Relaxed structures from a DFT study of the Si-terminated fluorite CoSi2(111) / MnP-type NiSi(010) junction

They can include metastable forms and reference structures, such as a clean host or a free molecule. Learned potentials proposed many of the starting structures, and made any amorphous part.

The stack (Co36Ni56Si128), relaxed in r2SCAN under constraints:
220
Lattice="11.4586 0 0 -5.4842 9.7738 0 0 0 36" pbc="T T F"
Si 1.818 1.018 6.5
Si 5.638 1.018 6.5
Si 9.457 1.018 6.5
Si -0.01 4.275 6.5
Si 3.81 4.275 6.5
Si 7.629 4.275 6.5
Si -1.838 7.533 6.5
Si 1.982 7.533 6.5
Si 5.801 7.533 6.5
Co 1.892 3.2 7.251
Co 5.711 3.2 7.251
Co 9.531 3.2 7.251
Co 0.064 6.458 7.251
Co 3.883 6.458 7.251
Co 7.703 6.458 7.251
Co -1.764 9.716 7.251
Co 2.055 9.716 7.251
Co 5.875 9.716 7.251
Si -0.026 2.125 8.002
Si 3.793 2.125 8.002
Si 7.613 2.125 8.002
Si -1.854 5.383 8.002
Si 1.965 5.383 8.002
Si 5.785 5.383 8.002
Si -3.683 8.641 8.002
Si 0.137 8.641 8.002
Si 3.957 8.641 8.002
Si 1.899 3.205 9.552
Si 5.719 3.205 9.552
Si 9.538 3.205 9.552
Si 0.071 6.463 9.552
Si 3.891 6.463 9.552
Si 7.71 6.463 9.552
Si -1.757 9.721 9.552
Si 2.063 9.721 9.552
Si 5.882 9.721 9.552
Co -0.019 2.13 10.302
Co 3.801 2.13 10.302
Co 7.62 2.13 10.302
Co -1.847 5.388 10.302
Co 1.973 5.388 10.302
Co 5.792 5.388 10.302
Co -3.675 8.646 10.302
Co 0.145 8.646 10.302
Co 3.964 8.646 10.302
Si 1.883 1.055 11.053
Si 5.702 1.055 11.053
Si 9.522 1.055 11.053
Si 0.055 4.313 11.053
Si 3.874 4.313 11.053
Si 7.694 4.313 11.053
Si -1.773 7.571 11.053
Si 2.046 7.571 11.053
Si 5.866 7.571 11.053
Si 0.019 2.117 12.606
Si 3.794 2.14 12.616
Si 7.65 2.125 12.6
Si -1.828 5.393 12.593
Si 2.013 5.375 12.595
Si 5.785 5.402 12.609
Si -3.703 8.657 12.602
Si 0.184 8.662 12.592
Si 3.996 8.657 12.593
Co 0.092 4.299 13.33
Co 7.693 4.312 13.325
Co -1.766 7.606 13.303
Co 2.105 7.563 13.339
Co 1.886 1.039 13.432
Co 5.712 1.067 13.35
Co 9.573 1.053 13.371
Co 3.885 4.316 13.441
Co 5.841 7.582 13.437
Si 0.142 6.504 13.979
Si 7.785 6.506 14.031
Si 5.799 3.242 14.131
Si 9.609 3.246 14.066
Si -1.683 9.758 14.126
Si 2.151 9.752 14.056
Si 1.96 3.222 14.16
Si 3.956 6.484 14.182
Si 5.949 9.751 14.201
Si -1.737 7.614 15.53
Si 5.704 1.041 15.561
Si 9.572 1.072 15.639
Si 0.068 4.325 15.571
Si 7.729 4.342 15.564
Si 2.114 7.583 15.586
Si 1.875 1.013 15.712
Si 3.887 4.315 15.725
Si 5.816 7.602 15.72
Co 0.165 6.519 16.207
Co 7.77 6.52 16.288
Co 2.157 9.772 16.32
Co -1.836 3.356 16.396
Co 5.824 3.211 16.54
Co 1.907 3.218 16.572
Co -1.64 9.718 16.553
Co 5.93 9.749 16.721
Co 3.912 6.453 16.779
Si 7.799 2.235 16.941
Si -1.725 5.566 16.905
Si 3.839 2.136 16.961
Si -0.062 2.221 17.019
Si 1.883 5.402 16.986
Si 5.929 5.406 16.952
Si -3.538 8.565 17.085
Si 0.313 8.589 17.055
Si 3.91 8.663 17.14
Ni 5.986 1.018 17.881
Si 9.154 3.998 18.688
Si 5.16 2.873 18.827
Ni -2.531 6.502 18.834
Ni 0.112 7.122 18.81
Si -1.684 8.728 18.764
Si 1.224 3.699 18.858
Ni 6.864 4.698 18.93
Si 2.469 6.686 18.884
Ni 1.969 8.916 18.855
Si 8.115 1.293 19.04
Ni 2.952 2.315 19.021
Si 5.028 6.227 18.982
Si -4.887 9.182 18.979
Ni 0.312 1.649 19.122
Ni 4.414 9.652 19.096
Ni -0.668 3.652 20.416
Si -1.02 5.934 20.438
Ni 6.389 1.203 20.514
Ni 1.214 5.359 20.464
Si 7.322 6.268 20.511
Ni -3.373 8.419 20.532
Si 0.308 8.752 20.468
Ni 3.994 0.435 20.561
Si 1.838 0.986 20.589
Si 10.097 1.511 20.635
Ni 8.293 2.996 20.615
Si 3.136 3.904 20.572
Ni 5.559 7.813 20.559
Si 3.336 8.384 20.634
Ni 3.663 6.065 20.744
Si 6.128 3.537 20.793
Si 8.042 1.395 22.245
Ni 0.336 1.69 22.238
Si 5.001 1.766 22.248
Si 0.981 3.868 22.203
Si -2.031 4.256 22.216
Ni -2.421 6.565 22.202
Ni 0.032 7.221 22.212
Si -1.759 8.72 22.231
Si -4.818 9.1 22.238
Ni 2.814 2.33 22.28
Ni 7.214 4.797 22.324
Si 5.393 6.301 22.294
Si 2.189 6.693 22.292
Ni 1.882 9.026 22.291
Ni 4.431 9.671 22.281
Ni 4.644 4.158 22.359
Ni 3.934 0.505 23.938
Si 10.125 1.459 23.94
Ni 8.312 2.96 23.942
Ni -0.654 3.612 23.936
Si -1.017 5.958 23.933
Ni 3.689 6.049 23.946
Ni -3.395 8.496 23.947
Si 0.251 8.76 23.946
Si 1.736 1.055 23.95
Ni 6.439 1.145 23.962
Si 6.113 3.47 23.975
Si 2.97 3.894 23.963
Ni 1.171 5.403 23.953
Si 7.392 6.358 23.963
Ni 5.553 7.86 23.972
Si 3.348 8.384 23.955
Si 8.088 1.406 25.64
Ni 0.305 1.697 25.64
Si 5.005 1.794 25.64
Ni 2.812 2.335 25.64
Si 0.987 3.85 25.64
Ni 4.663 4.14 25.64
Si -2.095 4.238 25.64
Ni 7.17 4.778 25.64
Si 5.345 6.293 25.64
Ni -2.437 6.584 25.64
Si 2.263 6.681 25.64
Ni 0.07 7.221 25.64
Si -1.755 8.737 25.64
Ni 1.921 9.027 25.64
Si -4.837 9.124 25.64
Ni 4.428 9.665 25.64
Ni 3.929 0.517 27.333
Si 1.736 1.057 27.333
Ni 6.436 1.154 27.333
Si 10.112 1.445 27.333
Ni 8.287 2.96 27.333
Si 6.094 3.501 27.333
Ni -0.664 3.598 27.333
Si 3.012 3.889 27.333
Ni 1.187 5.404 27.333
Si -1.006 5.944 27.333
Ni 3.694 6.041 27.333
Si 7.37 6.332 27.333
Ni 5.545 7.847 27.333
Si 3.352 8.388 27.333
Ni -3.406 8.485 27.333
Si 0.27 8.775 27.333
Si 8.088 1.406 29.026
Ni 0.305 1.697 29.026
Si 5.005 1.794 29.026
Ni 2.812 2.335 29.026
Si 0.987 3.85 29.026
Ni 4.663 4.14 29.026
Si -2.095 4.238 29.026
Ni 7.17 4.778 29.026
Si 5.345 6.293 29.026
Ni -2.437 6.584 29.026
Si 2.263 6.681 29.026
Ni 0.07 7.221 29.026
Si -1.755 8.737 29.026
Ni 1.921 9.027 29.026
Si -4.837 9.124 29.026
Ni 4.428 9.665 29.026

The stack (Co36Ni56Si128), relaxed in r2SCAN under constraints:
220
Lattice="11.4586 0 0 -5.4842 9.7738 0 0 0 36" pbc="T T F"
Si 1.818 1.018 6.5
Si 5.638 1.018 6.5
Si 9.457 1.018 6.5
Si -0.01 4.275 6.5
Si 3.81 4.275 6.5
Si 7.629 4.275 6.5
Si -1.838 7.533 6.5
Si 1.982 7.533 6.5
Si 5.801 7.533 6.5
Co 1.892 3.2 7.251
Co 5.711 3.2 7.251
Co 9.531 3.2 7.251
Co 0.064 6.458 7.251
Co 3.883 6.458 7.251
Co 7.703 6.458 7.251
Co -1.764 9.716 7.251
Co 2.055 9.716 7.251
Co 5.875 9.716 7.251
Si -0.026 2.125 8.002
Si 3.793 2.125 8.002
Si 7.613 2.125 8.002
Si -1.854 5.383 8.002
Si 1.965 5.383 8.002
Si 5.785 5.383 8.002
Si -3.683 8.641 8.002
Si 0.137 8.641 8.002
Si 3.957 8.641 8.002
Si 1.899 3.205 9.552
Si 5.719 3.205 9.552
Si 9.538 3.205 9.552
Si 0.071 6.463 9.552
Si 3.891 6.463 9.552
Si 7.71 6.463 9.552
Si -1.757 9.721 9.552
Si 2.063 9.721 9.552
Si 5.882 9.721 9.552
Co -0.019 2.13 10.302
Co 3.801 2.13 10.302
Co 7.62 2.13 10.302
Co -1.847 5.388 10.302
Co 1.973 5.388 10.302
Co 5.792 5.388 10.302
Co -3.675 8.646 10.302
Co 0.145 8.646 10.302
Co 3.964 8.646 10.302
Si 1.883 1.055 11.053
Si 5.702 1.055 11.053
Si 9.522 1.055 11.053
Si 0.055 4.313 11.053
Si 3.874 4.313 11.053
Si 7.694 4.313 11.053
Si -1.773 7.571 11.053
Si 2.046 7.571 11.053
Si 5.866 7.571 11.053
Si 0.01 2.131 12.598
Si 3.836 2.125 12.604
Si 7.621 2.149 12.618
Si -1.854 5.383 12.612
Si 1.982 5.373 12.598
Si 5.824 5.364 12.589
Si -3.629 8.65 12.592
Si 0.126 8.653 12.611
Si 4.005 8.654 12.593
Co 9.537 1.072 13.349
Co 3.912 4.298 13.343
Co 5.938 7.544 13.34
Co 2.05 7.575 13.293
Co 1.936 1.056 13.352
Co 5.708 1.056 13.4
Co 0.043 4.304 13.36
Co -1.784 7.557 13.428
Co 7.693 4.32 13.46
Si 3.967 6.5 13.986
Si 5.966 9.749 14.003
Si 1.977 3.24 14.076
Si 0.15 6.497 14.086
Si 2.141 9.749 14.074
Si 5.775 3.219 14.182
Si 9.601 3.227 14.152
Si 7.796 6.482 14.175
Si -1.68 9.741 14.171
Si 2.094 7.59 15.517
Si 9.546 1.034 15.613
Si 1.951 1.086 15.615
Si 0.08 4.304 15.607
Si 3.909 4.325 15.592
Si 5.975 7.585 15.586
Si 5.702 1.015 15.674
Si 7.673 4.309 15.742
Si -1.785 7.563 15.714
Co 0.032 0.002 16.238
Co 4.018 6.55 16.221
Co 1.997 3.34 16.396
Co 0.159 6.476 16.388
Co 2.173 9.692 16.41
Co 5.715 3.222 16.645
Co 9.55 3.164 16.577
Co -1.672 9.721 16.582
Si 0.083 2.175 16.898
Si 2.139 5.553 16.877
Co 7.792 6.449 16.899
Si 7.614 2.057 16.969
Si 3.742 2.154 17.025
Si -1.684 5.358 16.983
Si 5.725 5.458 17.036
Si 4.181 8.697 16.973
Si 0.333 8.574 17.073
Si -3.69 8.715 17.133
Si 2.3 8.936 18.67
Si 9.162 2.256 18.833
Si 1.779 4.237 18.793
Ni 1.531 6.737 18.804
Ni 4.128 7.383 18.828
Ni 6.011 9.156 18.795
Si 5.167 3.987 18.925
Ni 8.653 4.448 18.877
Ni -0.389 5.128 18.911
Si -2.322 6.649 18.921
Si 6.438 6.891 18.866
Si -0.869 9.459 18.929
Ni 2.465 0.175 18.97
Si 0.648 1.579 19.015
Ni 6.893 2.566 19.034
Ni 4.321 1.937 19.153
Ni 8.04 0.707 20.438
Si 2.986 6.18 20.446
Si 4.336 8.983 20.435
Ni 10.432 1.407 20.52
Ni 3.354 3.899 20.476
Ni 5.22 5.657 20.533
Si -0.055 6.592 20.539
Ni -1.866 8.108 20.545
Si -4.077 8.644 20.549
Ni 0.685 8.708 20.496
Si 5.872 1.229 20.579
Si 2.623 1.748 20.602
Ni 0.806 3.245 20.606
Si -1.375 3.841 20.557
Si 7.058 4.162 20.589
Ni 7.716 6.29 20.683
Si 0.639 1.639 22.242
Ni 4.355 1.932 22.205
Si 9.029 2.034 22.221
Si 4.997 4.109 22.221
Si 1.96 4.517 22.219
Ni 1.607 6.841 22.212
Ni 4.077 7.472 22.189
Si 2.292 8.999 22.189
Ni 5.924 9.269 22.232
Si -0.783 9.355 22.219
Ni 2.483 0.136 22.259
Ni 6.846 2.583 22.265
Ni 8.687 4.39 22.303
Ni -0.251 5.031 22.263
Si -2.04 6.545 22.255
Si 6.246 6.945 22.261
Ni 7.97 0.755 23.914
Si 5.768 1.297 23.92
Ni 10.469 1.393 23.927
Si 2.696 1.698 23.919
Ni 0.874 3.204 23.923
Si -1.322 3.724 23.94
Ni 3.368 3.853 23.923
Si 7.02 4.146 23.943
Ni 5.209 5.653 23.932
Si 3.022 6.204 23.915
Ni 7.725 6.302 23.915
Si -0.041 6.593 23.927
Ni -1.875 8.102 23.941
Si -4.081 8.636 23.926
Ni 0.64 8.74 23.921
Si 4.292 9.007 23.916
Ni 2.487 0.135 25.616
Si 0.663 1.65 25.616
Ni 4.339 1.941 25.616
Si 9.039 2.038 25.616
Ni 6.846 2.578 25.616
Si 5.021 4.093 25.616
Ni 8.697 4.384 25.616
Si 1.939 4.481 25.616
Ni -0.255 5.022 25.616
Si -2.079 6.537 25.616
Ni 1.597 6.828 25.616
Si 6.297 6.925 25.616
Ni 4.104 7.465 25.616
Si 2.279 8.98 25.616
Ni 5.955 9.271 25.616
Si -0.803 9.368 25.616
Ni 7.963 0.76 27.308
Si 5.77 1.301 27.308
Ni 10.47 1.398 27.308
Si 2.687 1.689 27.308
Ni 0.863 3.204 27.308
Si -1.331 3.744 27.308
Ni 3.37 3.841 27.308
Si 7.046 4.132 27.308
Ni 5.221 5.647 27.308
Si 3.028 6.188 27.308
Ni 7.728 6.285 27.308
Si -0.055 6.576 27.308
Ni -1.879 8.091 27.308
Si -4.073 8.631 27.308
Ni 0.627 8.728 27.308
Si 4.304 9.019 27.308
Ni 2.487 0.135 29.001
Si 0.663 1.65 29.001
Ni 4.339 1.941 29.001
Si 9.039 2.038 29.001
Ni 6.846 2.578 29.001
Si 5.021 4.093 29.001
Ni 8.697 4.384 29.001
Si 1.939 4.481 29.001
Ni -0.255 5.022 29.001
Si -2.079 6.537 29.001
Ni 1.597 6.828 29.001
Si 6.297 6.925 29.001
Ni 4.104 7.465 29.001
Si 2.279 8.98 29.001
Ni 5.955 9.271 29.001
Si -0.803 9.368 29.001

The stack (Co36Ni56Si128), relaxed in r2SCAN under constraints:
220
Lattice="11.4586 0 0 -5.4842 9.7738 0 0 0 36" pbc="T T F"
Si 1.818 1.018 6.5
Si 5.638 1.018 6.5
Si 9.457 1.018 6.5
Si -0.01 4.275 6.5
Si 3.81 4.275 6.5
Si 7.629 4.275 6.5
Si -1.838 7.533 6.5
Si 1.982 7.533 6.5
Si 5.801 7.533 6.5
Co 1.892 3.2 7.251
Co 5.711 3.2 7.251
Co 9.531 3.2 7.251
Co 0.064 6.458 7.251
Co 3.883 6.458 7.251
Co 7.703 6.458 7.251
Co -1.764 9.716 7.251
Co 2.055 9.716 7.251
Co 5.875 9.716 7.251
Si -0.026 2.125 8.002
Si 3.793 2.125 8.002
Si 7.613 2.125 8.002
Si -1.854 5.383 8.002
Si 1.965 5.383 8.002
Si 5.785 5.383 8.002
Si -3.683 8.641 8.002
Si 0.137 8.641 8.002
Si 3.957 8.641 8.002
Si 1.899 3.205 9.552
Si 5.719 3.205 9.552
Si 9.538 3.205 9.552
Si 0.071 6.463 9.552
Si 3.891 6.463 9.552
Si 7.71 6.463 9.552
Si -1.757 9.721 9.552
Si 2.063 9.721 9.552
Si 5.882 9.721 9.552
Co -0.019 2.13 10.302
Co 3.801 2.13 10.302
Co 7.62 2.13 10.302
Co -1.847 5.388 10.302
Co 1.973 5.388 10.302
Co 5.792 5.388 10.302
Co -3.675 8.646 10.302
Co 0.145 8.646 10.302
Co 3.964 8.646 10.302
Si 1.883 1.055 11.053
Si 5.702 1.055 11.053
Si 9.522 1.055 11.053
Si 0.055 4.313 11.053
Si 3.874 4.313 11.053
Si 7.694 4.313 11.053
Si -1.773 7.571 11.053
Si 2.046 7.571 11.053
Si 5.866 7.571 11.053
Si -0.001 2.123 12.59
Si 3.843 2.124 12.598
Si 7.611 2.138 12.61
Si -1.878 5.393 12.602
Si 2.008 5.405 12.599
Si 5.815 5.397 12.594
Si -3.653 8.625 12.604
Si 0.13 8.646 12.62
Si 3.984 8.628 12.605
Co 1.922 1.035 13.324
Co 9.52 1.041 13.322
Co 0.057 4.332 13.293
Co 5.712 1.05 13.436
Co 3.927 4.314 13.356
Co 7.664 4.32 13.436
Co -1.788 7.547 13.417
Co 2.046 7.578 13.364
Co 5.902 7.561 13.387
Si 1.964 3.237 13.976
Si 9.609 3.236 14.024
Si 0.134 6.489 14.115
Si 3.962 6.501 14.094
Si -1.698 9.728 14.145
Si 2.14 9.747 14.135
Si 5.955 9.758 14.068
Si 5.778 3.219 14.182
Si 7.765 6.488 14.206
Si 0.087 4.326 15.518
Si 1.903 1.056 15.566
Si 9.563 1.067 15.56
Si 3.946 4.327 15.606
Si 2.052 7.549 15.619
Si 5.716 1.051 15.72
Si 7.637 4.332 15.718
Si -1.803 7.513 15.695
Si 5.897 7.59 15.661
Co 2.004 3.248 16.205
Co 9.597 3.236 16.277
Co 0.005 0.092 16.397
Co 3.949 6.536 16.388
Co 0.132 6.426 16.48
Co -1.728 9.705 16.538
Co 2.176 9.726 16.547
Co 7.734 6.474 16.742
Co 5.734 3.182 16.773
Si 7.758 2.147 16.944
Si 0.115 2.298 16.902
Si 0.203 8.616 16.937
Si 3.71 2.107 16.988
Si -1.743 5.287 17.046
Si 2.114 5.325 17.007
Si -3.709 8.728 17.024
Si 4.137 8.769 16.989
Si 5.713 5.389 17.15
Ni 1.574 7.081 18.423
Si 11.033 0.701 18.684
Si 3.147 0.3 18.84
Ni 1.919 3.816 18.796
Si 0.064 5.386 18.789
Si 1.606 9.33 18.783
Ni 8.711 1.343 18.904
Ni -0.684 3.154 18.858
Si 4.288 3.369 18.888
Ni 3.768 5.6 18.881
Si 6.863 2.899 18.985
Si -3.052 5.825 18.985
Si 4.455 7.713 19.008
Ni 6.244 6.295 19.123
Ni -3.326 8.059 19.099
Ni -0.58 8.677 19.056
Ni 1.2 0.296 20.415
Ni 3.084 1.984 20.434
Si 0.852 2.579 20.437
Si 5.052 0.554 20.545
Si 9.157 2.901 20.517
Si 2.135 5.416 20.49
Ni 2.765 7.641 20.542
Ni 7.4 4.46 20.57
Si 5.165 5.033 20.647
Ni -1.545 5.059 20.555
Ni 0.33 6.858 20.645
Si -1.828 7.395 20.601
Si 6.453 7.944 20.624
Ni 4.665 9.426 20.596
Ni 5.503 2.724 20.744
Si 7.982 0.197 20.799
Si 2.838 0.518 22.197
Si -0.18 0.89 22.216
Ni -0.572 3.194 22.201
Ni 1.879 3.86 22.223
Ni -3.31 8.118 22.25
Ni 9.064 1.444 22.335
Si 7.236 2.952 22.305
Si 4.036 3.337 22.301
Si 0.078 5.348 22.259
Si -2.985 5.75 22.257
Ni 3.723 5.677 22.303
Ni 6.27 6.327 22.28
Si 4.407 7.827 22.25
Si 1.366 8.201 22.273
Ni -0.824 8.758 22.259
Ni 6.494 0.81 22.368
Ni 1.194 0.256 23.943
Si 0.828 2.598 23.943
Si 7.961 0.118 23.988
Si 4.818 0.532 23.965
Ni 3.018 2.044 23.959
Ni 5.533 2.694 23.961
Si 9.239 3.002 23.974
Ni 7.395 4.506 23.985
Si 5.192 5.032 23.96
Ni -1.555 5.141 23.96
Si 2.097 5.404 23.959
Ni 0.292 6.924 23.953
Si -1.901 7.483 23.955
Ni 2.801 7.566 23.978
Si 6.484 7.876 23.95
Ni 4.674 9.38 23.954
Si 2.832 0.493 25.652
Ni 6.508 0.783 25.652
Si -0.251 0.88 25.652
Ni 9.015 1.421 25.652
Si 7.19 2.936 25.652
Ni -0.593 3.227 25.652
Si 4.108 3.324 25.652
Ni 1.914 3.864 25.652
Si 0.09 5.379 25.652
Ni 3.766 5.67 25.652
Si -2.993 5.767 25.652
Ni 6.273 6.308 25.652
Si 4.448 7.823 25.652
Ni -3.335 8.114 25.652
Si 1.366 8.211 25.652
Ni -0.828 8.751 25.652
Si 7.939 0.144 27.345
Ni 1.18 0.241 27.345
Si 4.856 0.531 27.345
Ni 3.032 2.047 27.345
Si 0.838 2.587 27.345
Ni 5.539 2.684 27.345
Si 9.215 2.975 27.345
Ni 7.39 4.49 27.345
Si 5.197 5.03 27.345
Ni -1.562 5.128 27.345
Si 2.114 5.418 27.345
Ni 0.29 6.933 27.345
Si -1.904 7.474 27.345
Ni 2.796 7.571 27.345
Si 6.472 7.862 27.345
Ni 4.648 9.377 27.345
Si 2.832 0.493 29.038
Ni 6.508 0.783 29.038
Si -0.251 0.88 29.038
Ni 9.015 1.421 29.038
Si 7.19 2.936 29.038
Ni -0.593 3.227 29.038
Si 4.108 3.324 29.038
Ni 1.914 3.864 29.038
Si 0.09 5.379 29.038
Ni 3.766 5.67 29.038
Si -2.993 5.767 29.038
Ni 6.273 6.308 29.038
Si 4.448 7.823 29.038
Ni -3.335 8.114 29.038
Si 1.366 8.211 29.038
Ni -0.828 8.751 29.038

The stack (Co36Ni57Si129), relaxed in r2SCAN under constraints:
222
Lattice="11.4586 0 0 -5.4842 9.7738 0 0 0 36" pbc="T T F"
Si 1.818 1.018 6.5
Si 5.638 1.018 6.5
Si 9.457 1.018 6.5
Si -0.01 4.275 6.5
Si 3.81 4.275 6.5
Si 7.629 4.275 6.5
Si -1.838 7.533 6.5
Si 1.982 7.533 6.5
Si 5.801 7.533 6.5
Co 1.892 3.2 7.251
Co 5.711 3.2 7.251
Co 9.531 3.2 7.251
Co 0.064 6.458 7.251
Co 3.883 6.458 7.251
Co 7.703 6.458 7.251
Co -1.764 9.716 7.251
Co 2.055 9.716 7.251
Co 5.875 9.716 7.251
Si -0.026 2.125 8.002
Si 3.793 2.125 8.002
Si 7.613 2.125 8.002
Si -1.854 5.383 8.002
Si 1.965 5.383 8.002
Si 5.785 5.383 8.002
Si -3.683 8.641 8.002
Si 0.137 8.641 8.002
Si 3.957 8.641 8.002
Si 1.899 3.205 9.552
Si 5.719 3.205 9.552
Si 9.538 3.205 9.552
Si 0.071 6.463 9.552
Si 3.891 6.463 9.552
Si 7.71 6.463 9.552
Si -1.757 9.721 9.552
Si 2.063 9.721 9.552
Si 5.882 9.721 9.552
Co -0.019 2.13 10.302
Co 3.801 2.13 10.302
Co 7.62 2.13 10.302
Co -1.847 5.388 10.302
Co 1.973 5.388 10.302
Co 5.792 5.388 10.302
Co -3.675 8.646 10.302
Co 0.145 8.646 10.302
Co 3.964 8.646 10.302
Si 1.883 1.055 11.053
Si 5.702 1.055 11.053
Si 9.522 1.055 11.053
Si 0.055 4.313 11.053
Si 3.874 4.313 11.053
Si 7.694 4.313 11.053
Si -1.773 7.571 11.053
Si 2.046 7.571 11.053
Si 5.866 7.571 11.053
Si 0.016 2.149 12.599
Si 3.829 2.133 12.604
Si 7.643 2.15 12.596
Si -1.832 5.4 12.605
Si 2.003 5.378 12.596
Si 5.8 5.392 12.6
Si 0.154 8.635 12.603
Si 3.987 8.638 12.598
Si -3.646 8.653 12.609
Co 5.736 1.049 13.338
Co 9.547 1.06 13.326
Co 2.055 7.546 13.345
Co 1.915 1.072 13.37
Co 0.087 4.336 13.369
Co 3.89 4.303 13.383
Co 7.7 4.331 13.373
Co -1.758 7.567 13.409
Co 5.891 7.57 13.368
Si 9.615 3.239 14.049
Si 1.966 3.245 14.149
Si 5.795 3.23 14.096
Si 0.141 6.491 14.146
Si 3.972 6.489 14.11
Si 7.773 6.496 14.147
Si 2.16 9.745 14.052
Si -1.679 9.769 14.103
Si 5.959 9.767 14.078
Si 1.909 1.12 15.636
Si 5.784 1.055 15.576
Si 9.579 1.088 15.584
Si 0.107 4.318 15.625
Si 3.89 4.322 15.638
Si 7.692 4.323 15.625
Si 2.059 7.52 15.562
Si 5.89 7.587 15.617
Si -1.767 7.582 15.659
Co 9.62 3.256 16.346
Co 0.016 0.065 16.407
Co 3.954 6.496 16.441
Co 2.224 9.68 16.369
Co 3.819 0.047 16.456
Co 5.801 3.174 16.467
Co 1.925 3.261 16.587
Co 0.166 6.522 16.597
Co 7.733 6.511 16.551
Si 0.216 8.743 16.912
Si 7.747 2.12 17.038
Si 3.829 2.194 16.999
Si -1.797 5.409 16.977
Si 5.795 5.377 17.02
Si -3.611 8.728 16.963
Si 4.145 8.704 16.965
Si 0.015 2.179 17.19
Si 2.118 5.378 17.204
Ni 2.236 7.599 18.004
Ni 5.198 1.182 18.527
Si 7.265 0.016 18.6
Si -1.792 3.231 18.581
Si 6.064 3.519 18.721
Si 5.954 9.532 18.669
Si 0.015 5.965 18.805
Si -2.117 9.594 18.811
Si 2.699 3.402 18.852
Ni 0.43 3.716 19.042
Si -3.018 5.798 18.957
Ni 3.693 5.475 19.056
Si 4.479 7.563 19.084
Ni -3.595 7.963 19.071
Ni -0.066 8.397 19.113
Ni 6.217 5.946 19.16
Ni 7.752 2.106 19.323
Ni -0.642 1.594 19.94
Ni 3.358 1.587 20.318
Ni -1.471 4.981 20.501
Si -1.801 7.393 20.495
Ni 1.318 0.065 20.639
Ni 7.469 4.283 20.634
Si 2.03 5.185 20.612
Ni 2.809 7.419 20.641
Si 5.162 0.266 20.702
Si 1.326 2.453 20.704
Si 5.133 4.742 20.743
Si 8.124 0.002 20.772
Ni 5.666 2.491 20.766
Si 6.493 7.63 20.806
Ni 4.777 9.132 20.841
Si 9.227 2.886 20.933
Ni 0.345 6.739 20.89
Si 2.97 0.327 22.27
Si -0.075 0.681 22.339
Ni -0.448 2.987 22.337
Si 4.035 3.005 22.255
Si -2.885 5.561 22.306
Ni -3.218 7.91 22.314
Ni 6.622 0.589 22.436
Si 7.245 2.763 22.407
Si 0.106 5.172 22.428
Ni 3.783 5.411 22.421
Ni 6.348 6.029 22.396
Si 4.469 7.539 22.382
Si 1.49 8.045 22.381
Ni -0.744 8.554 22.4
Ni 9.16 1.22 22.455
Ni 1.927 3.746 22.495
Ni 1.301 0.035 24.045
Ni 5.604 2.486 24.045
Si 6.58 7.648 24.042
Ni 4.771 9.157 24.036
Si 4.919 0.326 24.075
Ni 3.13 1.837 24.059
Si 0.925 2.364 24.073
Si 9.32 2.805 24.08
Ni 7.471 4.299 24.084
Si 5.255 4.794 24.069
Ni -1.498 4.953 24.076
Si 2.152 5.271 24.126
Ni 0.348 6.773 24.069
Si -1.849 7.29 24.058
Ni 2.888 7.379 24.097
Si 2.569 9.703 24.095
Si 2.913 0.294 25.759
Ni 6.589 0.585 25.759
Si -0.169 0.682 25.759
Ni 9.096 1.223 25.759
Si 7.272 2.738 25.759
Ni -0.511 3.028 25.759
Si 4.189 3.126 25.759
Ni 1.996 3.666 25.759
Si 0.171 5.181 25.759
Ni 3.847 5.472 25.759
Si -2.911 5.569 25.759
Ni 6.354 6.109 25.759
Si 4.529 7.625 25.759
Ni -3.253 7.915 25.759
Si 1.447 8.012 25.759
Ni -0.746 8.553 25.759
Ni 1.262 0.042 27.452
Si 4.938 0.333 27.452
Ni 3.113 1.848 27.452
Si 0.92 2.389 27.452
Ni 5.62 2.486 27.452
Si 9.296 2.777 27.452
Ni 7.472 4.292 27.452
Si 5.278 4.832 27.452
Ni -1.48 4.929 27.452
Si 2.196 5.22 27.452
Ni 0.371 6.735 27.452
Si -1.822 7.276 27.452
Ni 2.878 7.373 27.452
Si 6.554 7.664 27.452
Ni 4.729 9.179 27.452
Si 2.536 9.719 27.452
Si 2.913 0.294 29.145
Ni 6.589 0.585 29.145
Si -0.169 0.682 29.145
Ni 9.096 1.223 29.145
Si 7.272 2.738 29.145
Ni -0.511 3.028 29.145
Si 4.189 3.126 29.145
Ni 1.996 3.666 29.145
Si 0.171 5.181 29.145
Ni 3.847 5.472 29.145
Si -2.911 5.569 29.145
Ni 6.354 6.109 29.145
Si 4.529 7.625 29.145
Ni -3.253 7.915 29.145
Si 1.447 8.012 29.145
Ni -0.746 8.553 29.145
